Relaxed surfaces of Ga3Mo2Co (P4132)

Miller indices refer to the conventional cell with roughly a = 6.8 Å. A slab's termination, or an adsorbate's site, needn't be the most stable one. Unless it was free, the lattice is the bulk crystal's, which may come from another functional.

A (311) slab (20 Co, 60 Ga and 40 Mo atoms, net moment 19.2 μB), relaxed in r2SCAN with the first 65 atoms held:
120
Lattice="9.7346 0 0 4.8673 16.1431 0 0 0 24.8183" pbc="T T F"
Ga 9.95 1.642 6.049
Ga 9.863 5.964 6.334
Ga 8.517 8.055 6.649
Ga 8.501 16.015 6.627
Ga 4.941 3.442 6.749
Ga 7.185 11.376 6.719
Ga 12.1 11.548 6.698
Ga 10.93 15.915 6.743
Ga 13.471 15.747 6.752
Co 9.635 3.728 6.898
Ga 3.541 7.807 6.863
Ga 6.118 8.003 6.857
Co 10.969 8.108 6.881
Co 6.079 15.818 6.892
Mo 7.324 5.139 6.966
Mo 2.486 5.253 7.069
Mo 4.789 13.242 7.056
Mo 9.799 13.366 7.061
Mo 7.474 2.212 7.405
Mo 4.768 10.279 7.384
Mo 2.441 2.221 7.462
Mo 9.667 10.345 7.513
Ga 7.252 13.913 7.676
Co 12.177 13.909 7.76
Ga 4.943 5.92 7.984
Mo 4.863 1.443 8.726
Mo 12.148 9.533 8.748
Mo 7.396 9.582 8.794
Ga 2.371 0.007 8.95
Mo 9.635 1.483 8.856
Ga 10.938 4.048 8.943
Co 6.15 4.059 8.924
Ga 9.813 7.823 8.942
Co 6.008 12.16 8.91
Ga 8.558 4.177 8.96
Co 4.867 8.064 8.982
Ga 13.338 12.165 9.026
Ga 12.11 15.978 9.022
Ga 3.81 3.929 9.1
Ga 8.361 12.157 9.127
Ga 10.939 12.228 9.088
Mo 7.36 6.622 9.236
Mo 9.676 14.693 9.236
Mo 2.434 6.533 9.286
Mo 4.867 14.711 9.336
Ga 4.949 10.248 9.913
Co 2.434 2.201 10.052
Ga 7.138 2.201 10.052
Ga 9.816 10.297 10.191
Mo 9.735 5.835 10.768
Mo 7.301 14.012 10.818
Mo 4.809 5.853 10.868
Mo 12.227 13.924 10.868
Ga 3.732 0.49 11.02
Ga 7.22 4.525 11.02
Ga 6.084 8.291 11.02
Ga 3.569 8.414 10.951
Co 6.084 0.367 11.09
Co 10.951 8.438 11.09
Ga 5.03 12.474 11.09
Co 9.735 12.474 11.09
Ga 8.436 0.391 11.229
Ga 1.217 0.514 11.159
Ga 2.352 4.28 11.159
Ga 8.599 8.316 11.159
Mo 4.87 2.931 11.345
Mo 9.7 2.946 11.339
Mo 7.286 10.933 11.34
Mo 12.219 11.032 11.338
Ga 9.779 14.694 12.036
Ga 2.298 6.575 12.107
Co 7.263 6.582 12.164
Ga 4.958 14.705 12.219
Mo 2.364 2.218 12.861
Mo 7.327 2.238 12.929
Mo 4.846 10.255 12.9
Mo 9.693 10.297 12.974
Ga 8.376 12.808 13.02
Ga 8.641 4.879 13.114
Ga 12.109 8.933 13.141
Ga 10.965 12.738 13.124
Co 9.757 0.742 13.227
Ga 6.049 4.711 13.201
Ga 7.241 8.723 13.22
Ga 3.678 4.536 13.256
Co 10.983 4.762 13.25
Mo 4.773 7.28 13.333
Co 6.031 12.807 13.277
Ga 13.363 12.857 13.259
Mo 12.117 15.433 13.289
Ga 4.827 0.958 13.42
Mo 9.753 7.355 13.419
Mo 7.336 15.388 13.418
Ga 9.788 2.934 14.282
Ga 7.268 10.908 14.337
Co 12.202 10.98 14.362
Mo 2.537 6.603 14.765
Mo 7.205 6.566 14.75
Mo 9.71 14.522 14.758
Mo 5.147 14.713 14.845
Mo 7.204 3.465 15.145
Mo 9.746 11.51 15.118
Mo 4.847 11.554 15.111
Ga 1.728 1.203 15.232
Ga 8.597 0.909 15.307
Co 6.264 1.23 15.254
Co 4.842 5.069 15.273
Co 6.082 9.065 15.297
Mo 2.335 4.054 15.352
Ga 10.912 9.023 15.414
Ga 3.719 9.149 15.437
Ga 9.702 5.454 15.495
Ga 7.357 13.114 15.492
Ga 8.49 8.834 15.568
Ga 12.213 12.95 15.733
Ga 4.636 2.823 15.84
Co 7.301 15.305 16.102
Ga 11.909 15.297 16.085
Ga 5.008 7.135 16.169
Ga 4.434 0.346 16.435
